Relaxed structures from a DFT study of F at the Σ3 (110) twist grain boundary in bcc Mo

They can include metastable forms and reference structures, such as a clean host or a free molecule. Learned potentials proposed many of the starting structures, and made any amorphous part.

A periodic cell (1 F and 155 Mo atoms), relaxed in r2SCAN with the first 24 atoms held:
156
Lattice="7.7178 5.4573 0 -7.7178 5.4573 0 -1.2939 -1.0299 29.1011" pbc="T T T"
Mo -3.859 4.106 0.008
Mo 3.859 4.106 0.008
Mo -3.859 6.834 0.008
Mo 3.859 6.834 0.008
Mo -1.278 2.285 0.075
Mo 1.276 3.164 0.08
Mo -1.278 5.014 0.075
Mo 6.44 5.014 0.075
Mo -6.442 5.892 0.08
Mo 1.276 5.893 0.08
Mo -1.278 7.742 0.075
Mo 1.276 8.621 0.08
Mo -3.873 1.317 26.81
Mo 1.288 2.204 26.816
Mo -3.873 4.046 26.81
Mo 3.845 4.046 26.81
Mo -6.43 4.932 26.816
Mo 1.288 4.933 26.816
Mo -3.873 6.774 26.81
Mo 1.288 7.661 26.816
Mo -1.293 0.379 26.88
Mo -1.293 3.108 26.88
Mo -1.293 5.836 26.88
Mo -1.293 8.565 26.88
Mo 0.002 1.351 2.289
Mo 2.576 2.265 2.275
Mo -2.573 3.17 2.274
Mo 0.001 4.079 2.288
Mo -5.141 4.994 2.275
Mo 2.577 4.994 2.275
Mo -2.572 5.898 2.275
Mo 5.146 5.898 2.275
Mo 0.002 6.808 2.288
Mo 2.576 7.723 2.275
Mo -2.572 8.627 2.274
Mo 0.002 9.537 2.289
Mo -1.284 2.254 4.505
Mo 1.291 3.159 4.504
Mo -3.856 4.071 4.499
Mo 3.862 4.071 4.499
Mo -1.285 4.983 4.505
Mo 6.433 4.983 4.506
Mo -6.427 5.887 4.505
Mo 1.291 5.888 4.504
Mo -3.856 6.801 4.5
Mo 3.862 6.8 4.499
Mo -1.285 7.711 4.506
Mo 1.291 8.616 4.504
Mo 0.004 1.333 6.735
Mo 2.581 2.24 6.737
Mo -2.571 3.151 6.735
Mo 0.005 4.06 6.734
Mo -5.137 4.97 6.737
Mo 2.579 4.969 6.736
Mo -2.571 5.879 6.737
Mo 5.147 5.878 6.735
Mo 0.004 6.791 6.734
Mo 2.58 7.697 6.735
Mo -2.571 8.61 6.737
Mo 0.004 9.518 6.737
Mo -1.283 2.235 8.963
Mo 1.293 3.137 8.969
Mo 3.864 4.048 8.973
Mo -3.851 4.053 8.97
Mo -1.284 4.962 8.963
Mo 6.437 4.965 8.969
Mo -6.425 5.868 8.97
Mo 1.291 5.865 8.962
Mo -3.855 6.776 8.976
Mo 3.867 6.783 8.966
Mo -1.285 7.688 8.967
Mo 1.293 8.597 8.965
Mo 0.017 1.314 11.195
Mo 2.581 2.218 11.215
Mo -2.56 3.129 11.197
Mo 0.003 4.045 11.18
Mo -5.143 4.956 11.208
Mo 2.587 4.961 11.182
Mo -2.573 5.858 11.211
Mo 5.156 5.856 11.194
Mo 0.002 6.769 11.177
Mo 2.582 7.682 11.182
Mo -2.573 8.582 11.197
Mo 0.005 9.494 11.18
Mo -1.239 2.209 13.398
Mo 1.268 3.157 13.353
Mo -3.813 4.009 13.443
Mo 6.455 4.941 13.377
Mo -1.275 4.96 13.402
Mo -6.432 5.748 13.412
Mo 1.282 5.848 13.378
Mo 3.876 6.759 13.444
Mo -1.281 7.681 13.387
Mo 1.296 8.562 13.396
Mo 3.853 4.044 13.465
Mo -3.857 6.781 13.497
F -5.41 6.442 15.148
Mo 0.02 1.313 15.688
Mo -2.578 2.274 15.748
Mo 0.018 4.058 15.69
Mo -2.586 5.002 15.748
Mo 5.144 5.012 15.745
Mo 2.586 5.89 15.733
Mo 0.013 6.778 15.681
Mo -0.016 9.499 15.708
Mo 2.622 3.138 15.816
Mo -5.133 3.174 15.751
Mo -2.551 7.727 15.781
Mo -1.268 0.433 17.933
Mo -1.277 3.157 17.939
Mo -3.872 4.102 17.914
Mo 3.864 4.081 17.946
Mo -6.427 4.992 17.928
Mo 1.29 4.989 17.937
Mo -1.279 5.883 17.943
Mo 3.868 6.8 17.946
Mo 1.298 7.712 17.933
Mo 1.301 2.251 17.97
Mo -3.848 6.808 17.959
Mo -1.274 8.612 17.952
Mo -2.571 2.256 20.149
Mo 0.006 9.522 20.145
Mo -0.001 1.337 20.164
Mo -5.14 3.15 20.155
Mo 2.575 3.158 20.175
Mo 0.006 4.059 20.155
Mo -2.561 4.968 20.164
Mo 5.155 4.979 20.161
Mo -5.142 5.877 20.158
Mo 2.576 5.88 20.164
Mo 0.006 6.789 20.151
Mo -2.567 7.705 20.153
Mo -1.284 0.411 22.392
Mo -3.857 1.327 22.391
Mo 1.284 2.228 22.395
Mo -1.284 3.141 22.401
Mo -3.857 4.054 22.392
Mo 3.864 4.053 22.389
Mo -6.43 4.959 22.387
Mo 1.283 4.959 22.392
Mo -1.288 5.874 22.39
Mo -3.858 6.781 22.388
Mo 1.282 7.69 22.387
Mo -1.283 8.599 22.402
Mo -0.004 1.313 24.617
Mo -2.573 2.218 24.614
Mo -5.149 3.134 24.604
Mo 2.569 3.133 24.606
Mo -7.723 4.043 24.614
Mo -0.006 4.045 24.613
Mo -2.573 4.948 24.616
Mo 5.143 4.948 24.618
Mo -5.148 5.861 24.604
Mo 2.569 5.863 24.603
Mo -0.003 6.772 24.619
Mo -2.572 7.675 24.615

A periodic cell (1 F and 155 Mo atoms), relaxed in r2SCAN with the first 24 atoms held:
156
Lattice="7.7178 5.4573 0 -7.7178 5.4573 0 -1.2939 -1.0299 29.1011" pbc="T T T"
Mo -3.859 4.106 0.008
Mo 3.859 4.106 0.008
Mo -3.859 6.834 0.008
Mo 3.859 6.834 0.008
Mo -1.278 2.285 0.075
Mo 1.276 3.164 0.08
Mo -1.278 5.014 0.075
Mo 6.44 5.014 0.075
Mo -6.442 5.892 0.08
Mo 1.276 5.893 0.08
Mo -1.278 7.742 0.075
Mo 1.276 8.621 0.08
Mo -3.873 1.317 26.81
Mo 1.288 2.204 26.816
Mo -3.873 4.046 26.81
Mo 3.845 4.046 26.81
Mo -6.43 4.932 26.816
Mo 1.288 4.933 26.816
Mo -3.873 6.774 26.81
Mo 1.288 7.661 26.816
Mo -1.293 0.379 26.88
Mo -1.293 3.108 26.88
Mo -1.293 5.836 26.88
Mo -1.293 8.565 26.88
Mo -0.004 1.373 2.288
Mo 2.572 2.288 2.276
Mo -2.577 3.191 2.275
Mo -0.004 4.101 2.289
Mo -5.146 5.016 2.275
Mo 2.571 5.015 2.273
Mo -2.577 5.92 2.276
Mo 5.141 5.92 2.276
Mo -0.002 6.831 2.286
Mo 2.572 7.745 2.276
Mo -2.577 8.649 2.275
Mo -0.003 9.558 2.289
Mo -1.295 2.296 4.506
Mo 1.281 3.2 4.503
Mo -3.864 4.113 4.5
Mo 3.855 4.114 4.501
Mo -1.293 5.027 4.504
Mo 6.425 5.026 4.505
Mo -6.436 5.929 4.505
Mo 1.282 5.93 4.505
Mo -3.866 6.839 4.498
Mo 3.852 6.839 4.496
Mo -1.294 7.753 4.507
Mo 1.282 8.658 4.505
Mo -0.009 1.392 6.738
Mo 2.566 2.303 6.733
Mo -2.587 3.213 6.731
Mo -0.014 4.121 6.739
Mo -5.156 5.033 6.74
Mo 2.566 5.033 6.736
Mo -2.586 5.941 6.741
Mo 5.135 5.946 6.742
Mo -0.01 6.853 6.737
Mo 2.568 7.764 6.74
Mo -2.586 8.671 6.731
Mo -0.011 9.58 6.736
Mo -1.3 2.316 8.973
Mo 1.273 3.228 8.951
Mo -3.875 4.134 8.981
Mo 3.842 4.13 8.972
Mo -1.304 5.048 8.964
Mo 6.414 5.037 8.963
Mo -6.444 5.948 8.963
Mo 1.274 5.952 8.962
Mo -3.868 6.865 8.962
Mo 3.844 6.858 8.973
Mo -1.295 7.781 8.978
Mo 1.272 8.678 8.969
Mo -0.018 1.421 11.175
Mo 2.542 2.319 11.162
Mo -2.591 3.225 11.18
Mo -0.012 4.153 11.184
Mo -5.159 5.058 11.203
Mo 2.56 5.056 11.191
Mo -2.6 5.962 11.205
Mo 5.131 5.953 11.192
Mo -0.016 6.87 11.183
Mo 2.552 7.778 11.199
Mo -2.589 8.684 11.199
Mo 0.007 9.629 11.215
Mo -1.307 2.364 13.35
Mo 1.236 3.207 13.328
Mo -3.851 4.074 13.421
Mo 3.826 4.095 13.438
Mo -1.295 5.105 13.389
Mo 6.442 5.102 13.393
Mo 1.263 5.956 13.405
Mo -3.912 6.795 13.447
Mo 3.838 6.816 13.447
Mo -1.279 7.828 13.385
Mo 1.267 8.692 13.384
F -6.16 6.458 13.98
Mo -0.003 1.284 15.642
Mo -2.575 2.152 15.732
Mo -5.16 3.054 15.732
Mo 0.007 4.007 15.67
Mo -2.598 4.875 15.745
Mo 5.134 4.891 15.716
Mo -5.154 5.704 15.715
Mo -0.017 6.725 15.698
Mo -2.615 7.595 15.713
Mo -0.045 9.434 15.707
Mo 2.592 3.105 15.793
Mo 2.571 5.79 15.755
Mo -1.289 0.347 17.92
Mo 1.273 2.165 17.915
Mo -1.288 3.069 17.931
Mo -3.867 3.979 17.944
Mo 3.856 3.986 17.944
Mo -6.437 4.903 17.922
Mo -1.299 5.803 17.935
Mo -3.878 6.712 17.932
Mo 3.856 6.711 17.946
Mo 1.274 7.628 17.948
Mo -1.302 8.53 17.935
Mo 1.267 4.908 17.95
Mo -0.008 1.264 20.148
Mo -2.577 2.176 20.157
Mo -5.154 3.085 20.158
Mo 2.562 3.082 20.156
Mo -0.011 3.995 20.151
Mo -2.58 4.909 20.155
Mo 5.141 4.907 20.161
Mo -5.156 5.814 20.152
Mo 2.564 5.81 20.16
Mo -0.013 6.728 20.159
Mo -2.579 7.637 20.161
Mo -0.012 9.456 20.155
Mo -1.294 0.368 22.395
Mo -3.866 1.282 22.391
Mo 1.274 2.184 22.39
Mo -1.295 3.097 22.393
Mo -3.866 4.01 22.388
Mo 3.851 4.01 22.392
Mo -6.443 4.913 22.39
Mo 1.275 4.912 22.39
Mo -1.295 5.824 22.396
Mo -3.867 6.739 22.39
Mo 1.274 7.642 22.391
Mo -1.294 8.554 22.397
Mo -0.009 1.293 24.616
Mo -2.578 2.194 24.613
Mo -5.154 3.109 24.605
Mo 2.563 3.111 24.604
Mo -7.728 4.02 24.615
Mo -0.01 4.021 24.615
Mo -2.579 4.922 24.615
Mo 5.14 4.923 24.616
Mo -5.155 5.838 24.603
Mo 2.563 5.839 24.604
Mo -0.01 6.748 24.615
Mo -2.58 7.651 24.615

A periodic cell (1 F and 155 Mo atoms), relaxed in r2SCAN with the first 24 atoms held:
156
Lattice="7.7178 5.4573 0 -7.7178 5.4573 0 -1.2939 -1.0299 29.1011" pbc="T T T"
Mo -3.859 4.106 0.008
Mo 3.859 4.106 0.008
Mo -3.859 6.834 0.008
Mo 3.859 6.834 0.008
Mo -1.278 2.285 0.075
Mo 1.276 3.164 0.08
Mo -1.278 5.014 0.075
Mo 6.44 5.014 0.075
Mo -6.442 5.892 0.08
Mo 1.276 5.893 0.08
Mo -1.278 7.742 0.075
Mo 1.276 8.621 0.08
Mo -3.873 1.317 26.81
Mo 1.288 2.204 26.816
Mo -3.873 4.046 26.81
Mo 3.845 4.046 26.81
Mo -6.43 4.932 26.816
Mo 1.288 4.933 26.816
Mo -3.873 6.774 26.81
Mo 1.288 7.661 26.816
Mo -1.293 0.379 26.88
Mo -1.293 3.108 26.88
Mo -1.293 5.836 26.88
Mo -1.293 8.565 26.88
Mo 0.003 1.35 2.289
Mo 2.577 2.264 2.275
Mo -2.571 3.168 2.276
Mo 0.004 4.078 2.286
Mo -5.14 4.993 2.276
Mo 2.577 4.993 2.275
Mo -2.571 5.897 2.274
Mo 5.148 5.897 2.272
Mo 0.002 6.808 2.289
Mo 2.577 7.722 2.275
Mo -2.572 8.626 2.276
Mo 0.003 9.534 2.286
Mo -1.282 2.254 4.504
Mo 1.294 3.158 4.505
Mo -3.853 4.072 4.498
Mo 3.865 4.072 4.495
Mo -1.283 4.982 4.506
Mo 6.435 4.981 4.506
Mo -6.426 5.884 4.502
Mo 1.292 5.885 4.504
Mo -3.855 6.799 4.5
Mo 3.862 6.798 4.5
Mo -1.283 7.71 4.505
Mo 1.293 8.615 4.505
Mo 0.011 1.332 6.737
Mo 2.584 2.24 6.731
Mo -2.568 3.15 6.73
Mo 0.007 4.061 6.737
Mo -5.135 4.969 6.742
Mo 2.58 4.965 6.742
Mo -2.564 5.878 6.738
Mo 5.149 5.877 6.734
Mo 0.008 6.788 6.735
Mo 2.583 7.697 6.732
Mo -2.57 8.604 6.739
Mo 0.007 9.514 6.735
Mo -1.279 2.226 8.951
Mo 1.295 3.136 8.972
Mo -3.854 4.046 8.961
Mo 3.87 4.052 8.973
Mo -1.279 4.962 8.964
Mo 6.438 4.959 8.962
Mo -6.419 5.862 8.963
Mo 1.3 5.871 8.961
Mo -3.847 6.777 8.98
Mo 3.871 6.78 8.97
Mo -1.277 7.688 8.97
Mo 1.29 8.585 8.975
Mo 0.005 1.303 11.182
Mo 2.59 2.225 11.179
Mo -2.555 3.133 11.166
Mo 0.014 4.031 11.171
Mo -5.127 4.95 11.197
Mo 2.584 4.956 11.19
Mo -2.563 5.845 11.206
Mo 5.154 5.851 11.194
Mo -0.013 6.737 11.216
Mo 2.583 7.678 11.191
Mo -2.557 8.584 11.199
Mo 0.012 9.496 11.182
Mo -1.231 2.251 13.318
Mo 1.315 3.099 13.348
Mo -3.849 4.07 13.444
Mo 6.452 4.953 13.398
Mo -6.432 5.821 13.386
Mo 1.273 5.824 13.386
Mo -3.868 6.795 13.425
Mo 3.883 6.783 13.443
Mo -1.269 7.669 13.384
Mo 1.286 8.556 13.383
Mo 3.878 4.062 13.451
F -1.516 4.404 14
Mo 0.004 4.062 15.637
Mo -0.009 1.344 15.667
Mo -5.104 3.183 15.734
Mo 2.572 3.171 15.744
Mo -2.574 5.093 15.718
Mo 2.582 5.889 15.727
Mo 0.043 6.836 15.694
Mo -2.565 7.732 15.734
Mo 0.014 9.544 15.688
Mo -2.591 2.225 15.775
Mo 5.141 4.991 15.754
Mo -5.125 5.906 15.755
Mo 1.282 2.263 17.933
Mo -1.281 3.167 17.914
Mo -3.843 4.074 17.934
Mo -6.425 4.988 17.937
Mo 1.282 4.986 17.919
Mo -1.286 5.887 17.924
Mo -3.856 6.808 17.949
Mo 3.859 6.799 17.947
Mo 1.296 7.717 17.933
Mo -1.28 8.619 17.95
Mo -1.274 0.425 17.95
Mo 3.859 4.075 17.951
Mo -0.001 4.068 20.148
Mo 0.001 1.338 20.151
Mo -2.568 2.25 20.157
Mo -5.145 3.151 20.162
Mo 2.57 3.156 20.159
Mo -2.567 4.976 20.153
Mo 5.148 4.978 20.163
Mo -5.145 5.878 20.156
Mo 2.571 5.883 20.161
Mo 0.003 6.791 20.155
Mo -2.569 7.703 20.16
Mo 0.002 9.518 20.159
Mo -1.287 0.414 22.397
Mo -3.859 1.326 22.393
Mo 1.282 2.23 22.388
Mo -1.286 3.142 22.396
Mo -3.859 4.054 22.392
Mo 3.858 4.055 22.392
Mo -6.435 4.961 22.39
Mo 1.281 4.958 22.389
Mo -1.287 5.871 22.397
Mo -3.859 6.784 22.39
Mo 1.281 7.687 22.39
Mo -1.286 8.6 22.398
Mo -0.006 1.315 24.616
Mo -2.574 2.218 24.616
Mo -5.148 3.135 24.604
Mo 2.567 3.134 24.604
Mo -7.723 4.044 24.615
Mo -0.006 4.043 24.615
Mo -2.574 4.948 24.615
Mo 5.144 4.947 24.616
Mo -5.15 5.863 24.604
Mo 2.567 5.863 24.605
Mo -0.005 6.773 24.616
Mo -2.575 7.676 24.615

A periodic cell (1 F and 155 Mo atoms), relaxed in r2SCAN with the first 24 atoms held:
156
Lattice="7.7178 5.4573 0 -7.7178 5.4573 0 -1.2939 -1.0299 29.1011" pbc="T T T"
Mo -3.859 4.106 0.008
Mo 3.859 4.106 0.008
Mo -3.859 6.834 0.008
Mo 3.859 6.834 0.008
Mo -1.278 2.285 0.075
Mo 1.276 3.164 0.08
Mo -1.278 5.014 0.075
Mo 6.44 5.014 0.075
Mo -6.442 5.892 0.08
Mo 1.276 5.893 0.08
Mo -1.278 7.742 0.075
Mo 1.276 8.621 0.08
Mo -3.873 1.317 26.81
Mo 1.288 2.204 26.816
Mo -3.873 4.046 26.81
Mo 3.845 4.046 26.81
Mo -6.43 4.932 26.816
Mo 1.288 4.933 26.816
Mo -3.873 6.774 26.81
Mo 1.288 7.661 26.816
Mo -1.293 0.379 26.88
Mo -1.293 3.108 26.88
Mo -1.293 5.836 26.88
Mo -1.293 8.565 26.88
Mo -0.002 1.372 2.288
Mo 2.573 2.286 2.275
Mo -2.575 3.191 2.275
Mo -0.002 4.1 2.288
Mo -5.145 5.015 2.275
Mo 2.573 5.015 2.275
Mo -2.576 5.919 2.275
Mo 5.142 5.919 2.275
Mo -0.001 6.829 2.288
Mo 2.573 7.743 2.275
Mo -2.575 8.648 2.275
Mo -0.002 9.557 2.288
Mo -1.291 2.293 4.506
Mo 1.285 3.199 4.505
Mo -3.861 4.109 4.5
Mo 3.856 4.111 4.499
Mo -1.29 5.024 4.506
Mo 6.427 5.023 4.505
Mo -6.433 5.927 4.505
Mo 1.284 5.927 4.506
Mo -3.862 6.84 4.5
Mo 3.856 6.84 4.5
Mo -1.291 7.751 4.505
Mo 1.285 8.656 4.506
Mo -0.006 1.392 6.734
Mo 2.571 2.3 6.736
Mo -2.581 3.212 6.736
Mo -0.005 4.119 6.736
Mo -5.147 5.03 6.739
Mo 2.57 5.031 6.737
Mo -2.58 5.939 6.736
Mo 5.138 5.94 6.735
Mo -0.005 6.849 6.738
Mo 2.57 7.758 6.739
Mo -2.58 8.67 6.734
Mo -0.005 9.575 6.735
Mo -1.294 2.314 8.97
Mo 1.282 3.216 8.964
Mo -3.864 4.132 8.976
Mo 3.849 4.126 8.966
Mo -1.294 5.04 8.973
Mo 6.425 5.044 8.964
Mo -6.436 5.946 8.963
Mo 1.279 5.944 8.97
Mo -3.867 6.856 8.97
Mo 3.852 6.859 8.973
Mo -1.295 7.768 8.968
Mo 1.283 8.678 8.969
Mo -0.005 1.409 11.183
Mo 2.557 2.321 11.195
Mo -2.585 3.232 11.214
Mo -0.018 4.141 11.196
Mo -5.149 5.049 11.211
Mo 2.56 5.05 11.196
Mo -2.578 5.95 11.209
Mo 5.128 5.944 11.18
Mo -0.009 6.872 11.185
Mo 2.571 7.782 11.199
Mo -2.583 8.683 11.184
Mo -0.005 9.598 11.182
Mo -1.262 2.291 13.338
Mo 1.244 3.248 13.411
Mo 3.842 4.126 13.437
Mo -1.294 5.148 13.419
Mo 6.434 5.063 13.379
Mo -6.441 5.953 13.41
Mo 1.263 5.97 13.383
Mo -3.905 6.876 13.432
Mo -1.298 7.799 13.4
Mo 1.284 8.69 13.396
Mo -3.864 4.11 13.49
Mo 3.866 6.845 13.462
F -2.291 4.386 15.149
Mo -0.035 1.307 15.693
Mo 2.571 3.043 15.749
Mo -0.047 4.062 15.689
Mo 5.121 4.899 15.727
Mo -5.14 5.772 15.742
Mo 2.561 5.763 15.745
Mo 0.011 6.785 15.713
Mo -2.596 7.621 15.748
Mo -0.02 9.5 15.685
Mo -2.626 2.189 15.8
Mo -5.168 3.052 15.784
Mo -1.298 0.348 17.939
Mo 1.268 2.179 17.932
Mo 3.842 3.992 17.946
Mo -6.446 4.911 17.941
Mo 1.258 4.902 17.928
Mo -1.296 5.806 17.932
Mo -3.85 6.69 17.913
Mo 3.848 6.709 17.944
Mo -1.306 8.542 17.935
Mo -1.313 3.085 17.97
Mo -3.874 3.986 17.954
Mo 1.268 7.639 17.951
Mo 2.564 3.079 20.148
Mo -0.016 6.729 20.145
Mo -0.017 1.277 20.154
Mo -2.584 2.178 20.174
Mo -5.157 3.088 20.152
Mo -0.01 3.998 20.162
Mo -2.584 4.916 20.16
Mo 5.134 4.912 20.164
Mo -5.165 5.825 20.161
Mo 2.555 5.814 20.161
Mo -2.587 7.643 20.156
Mo -0.017 9.461 20.152
Mo -1.297 0.37 22.397
Mo -3.873 1.286 22.388
Mo 1.271 2.189 22.394
Mo -1.298 3.101 22.401
Mo -3.868 4.016 22.387
Mo 3.849 4.012 22.39
Mo -6.442 4.914 22.383
Mo 1.271 4.918 22.384
Mo -1.3 5.829 22.392
Mo -3.869 6.742 22.392
Mo 1.271 7.647 22.394
Mo -1.295 8.555 22.393
Mo -0.009 1.292 24.613
Mo -2.579 2.198 24.616
Mo -5.157 3.112 24.603
Mo 2.562 3.113 24.603
Mo -7.73 4.024 24.619
Mo -0.011 4.025 24.617
Mo -2.58 4.926 24.614
Mo 5.139 4.925 24.614
Mo -5.156 5.839 24.605
Mo 2.563 5.838 24.607
Mo -0.01 6.751 24.614
Mo -2.579 7.653 24.615

A periodic cell (1 F and 156 Mo atoms), relaxed in r2SCAN with the first 24 atoms held:
157
Lattice="7.7178 5.4573 0 -7.7178 5.4573 0 -1.2939 -1.0299 29.1011" pbc="T T T"
Mo -3.859 4.106 0.008
Mo 3.859 4.106 0.008
Mo -3.859 6.834 0.008
Mo 3.859 6.834 0.008
Mo -1.278 2.285 0.075
Mo 1.276 3.164 0.08
Mo -1.278 5.014 0.075
Mo 6.44 5.014 0.075
Mo -6.442 5.892 0.08
Mo 1.276 5.893 0.08
Mo -1.278 7.742 0.075
Mo 1.276 8.621 0.08
Mo -3.873 1.317 26.81
Mo 1.288 2.204 26.816
Mo -3.873 4.046 26.81
Mo 3.845 4.046 26.81
Mo -6.43 4.932 26.816
Mo 1.288 4.933 26.816
Mo -3.873 6.774 26.81
Mo 1.288 7.661 26.816
Mo -1.293 0.379 26.88
Mo -1.293 3.108 26.88
Mo -1.293 5.836 26.88
Mo -1.293 8.565 26.88
Mo 0.001 1.36 2.28
Mo 2.575 2.273 2.266
Mo -2.574 3.178 2.267
Mo 0.001 4.088 2.279
Mo -5.142 5.003 2.267
Mo 2.576 5.003 2.267
Mo -2.572 5.906 2.266
Mo 5.145 5.907 2.266
Mo 0.001 6.816 2.279
Mo 2.575 7.731 2.267
Mo -2.573 8.636 2.266
Mo 0 9.544 2.28
Mo -1.286 2.271 4.491
Mo 1.289 3.175 4.489
Mo -3.858 4.088 4.483
Mo 3.859 4.087 4.483
Mo -1.287 5 4.491
Mo 6.431 5 4.49
Mo -6.429 5.903 4.489
Mo 1.288 5.902 4.489
Mo -3.859 6.817 4.484
Mo 3.861 6.817 4.486
Mo -1.287 7.728 4.491
Mo 1.29 8.633 4.488
Mo 0.002 1.357 6.714
Mo 2.576 2.264 6.713
Mo -2.574 3.174 6.714
Mo 0.001 4.083 6.716
Mo -5.14 4.994 6.714
Mo 2.577 4.995 6.715
Mo -2.576 5.902 6.713
Mo 5.142 5.904 6.713
Mo 0.004 6.816 6.71
Mo 2.577 7.722 6.712
Mo -2.573 8.635 6.714
Mo 0.001 9.542 6.712
Mo -1.286 2.268 8.94
Mo 1.289 3.174 8.938
Mo -3.856 4.082 8.943
Mo 3.86 4.082 8.945
Mo -1.287 4.997 8.929
Mo 6.434 5.001 8.937
Mo -6.431 5.897 8.937
Mo 1.29 5.9 8.934
Mo -3.861 6.813 8.942
Mo 3.864 6.817 8.94
Mo -1.292 7.717 8.926
Mo 1.289 8.627 8.933
Mo 0.001 4.092 11.147
Mo 0.008 6.812 11.147
Mo -0.017 9.513 11.12
Mo 0.01 1.357 11.166
Mo 2.579 2.265 11.158
Mo -2.567 3.17 11.172
Mo -5.145 4.984 11.164
Mo 2.595 5.009 11.155
Mo -2.564 5.897 11.159
Mo 5.15 5.9 11.161
Mo 2.58 7.719 11.165
Mo -2.565 8.634 11.151
Mo 1.233 3.321 13.311
Mo -6.52 5.722 13.281
Mo -1.268 2.28 13.382
Mo -3.844 4.061 13.438
Mo 3.889 4.115 13.428
Mo -1.275 5.016 13.375
Mo 6.433 4.993 13.358
Mo 1.279 5.902 13.373
Mo -3.695 6.77 13.369
Mo 3.874 6.809 13.445
Mo -1.27 7.73 13.364
Mo 1.28 8.6 13.371
F 2.174 1.698 14.423
Mo -0.097 1.302 15.732
Mo -0.021 4.052 15.706
Mo 5.14 4.962 15.747
Mo -0.013 6.777 15.686
Mo -0.013 9.496 15.685
Mo -2.584 2.229 15.76
Mo -5.143 3.106 15.762
Mo -2.571 4.939 15.765
Mo -5.087 5.693 15.847
Mo 2.576 5.863 15.758
Mo -2.578 7.696 15.756
Mo 2.582 3.285 15.852
Mo -1.284 0.4 17.952
Mo 1.283 2.219 17.956
Mo -1.286 3.134 17.974
Mo -3.846 4.017 18
Mo 3.863 4.053 17.977
Mo -6.432 4.944 17.963
Mo 1.263 4.975 17.98
Mo -1.292 5.859 17.966
Mo -3.868 6.769 17.958
Mo 3.856 6.77 17.974
Mo 1.278 7.678 17.962
Mo -1.287 8.587 17.958
Mo -0.002 1.309 20.172
Mo -2.566 2.214 20.191
Mo -5.15 3.124 20.184
Mo 2.567 3.126 20.18
Mo -0.003 4.037 20.174
Mo -2.574 4.954 20.182
Mo 5.149 4.953 20.187
Mo -5.148 5.852 20.181
Mo 2.569 5.855 20.183
Mo -0.01 6.772 20.182
Mo -2.575 7.68 20.18
Mo -0.009 9.493 20.177
Mo -1.289 0.394 22.414
Mo -3.864 1.311 22.409
Mo 1.28 2.212 22.406
Mo -1.291 3.125 22.412
Mo -3.861 4.037 22.407
Mo 3.857 4.038 22.405
Mo -6.44 4.941 22.405
Mo 1.279 4.94 22.405
Mo -1.288 5.852 22.414
Mo -3.862 6.767 22.406
Mo 1.279 7.669 22.407
Mo -1.29 8.58 22.411
Mo -0.007 1.306 24.625
Mo -2.575 2.209 24.623
Mo -5.152 3.125 24.613
Mo 2.564 3.124 24.613
Mo -7.724 4.035 24.625
Mo -0.007 4.034 24.625
Mo -2.575 4.938 24.624
Mo 5.142 4.936 24.623
Mo -5.151 5.853 24.612
Mo 2.566 5.852 24.612
Mo -0.008 6.763 24.622
Mo -2.576 7.666 24.624
